Relaxed structures: I4/mmm Sr2ZnN2(001) on P63/mmc MoS2(0001)

3 cells of Sr2ZnN2(001) on 5 of MoS2(0001), with [1-10] along [1-100]; the film is strained by +1.2% and −2.6% in the plane and +0.6% along its normal. The learned potential PET-MAD placed the film on the substrate, for up to three pairs of terminations. DFT then relaxed up to 6 Å on each side of the interface, with the rest of the substrate held and the rest of the film rigid, and the same atoms of each slab alone.

The strained slab of I4/mmm Sr2ZnN2(001) alone (24 N, 24 Sr and 12 Zn atoms), relaxed in r2SCAN+rVV10:
60
Lattice="0 5.4989 0 -7.9369 -2.7494 0 0 0 38.4" pbc="T T F"
Sr -7.054 -2.363 7.506
Sr -4.408 0.386 7.506
Sr -1.763 3.136 7.506
N -7.055 0.386 7.751
N -1.763 0.386 7.751
N -4.409 3.135 7.751
Zn -7.055 0.385 9.575
Zn -1.764 0.385 9.575
Zn -4.409 3.134 9.575
N -7.055 0.384 11.397
N -1.764 0.384 11.397
N -4.41 3.133 11.397
Sr -7.055 -2.365 11.608
Sr -4.409 0.384 11.608
Sr -1.764 3.134 11.608
Sr -7.055 0.385 13.948
Sr -1.763 0.385 13.948
Sr -4.409 3.134 13.948
N -7.054 -2.366 14.156
N -4.409 0.383 14.156
N -1.763 3.133 14.156
Zn -7.055 -2.365 15.985
Zn -4.409 0.384 15.985
Zn -1.764 3.134 15.985
N -7.054 -2.364 17.814
N -4.408 0.385 17.814
N -1.762 3.135 17.814
Sr -7.054 0.385 18.02
Sr -1.763 0.385 18.02
Sr -4.408 3.135 18.02
Sr -7.055 -2.365 20.376
Sr -4.409 0.385 20.376
Sr -1.763 3.134 20.376
N -7.054 0.383 20.584
N -1.763 0.383 20.584
N -4.409 3.133 20.584
Zn -7.055 0.384 22.413
Zn -1.764 0.384 22.413
Zn -4.409 3.134 22.413
N -7.054 0.385 24.242
N -1.762 0.385 24.242
N -4.408 3.135 24.242
Sr -7.054 -2.364 24.448
Sr -4.408 0.385 24.448
Sr -1.763 3.135 24.448
Sr -7.058 0.385 26.8
Sr -1.767 0.384 26.8
Sr -4.413 3.134 26.8
N -7.057 -2.367 26.988
N -4.411 0.382 26.988
N -1.766 3.131 26.988
Zn -7.054 -2.364 28.813
Zn -4.408 0.386 28.813
Zn -1.763 3.135 28.813
N -7.051 -2.362 30.633
N -4.405 0.387 30.633
N -1.76 3.137 30.633
Sr -7.049 0.389 30.936
Sr -1.758 0.389 30.936
Sr -4.404 3.139 30.936
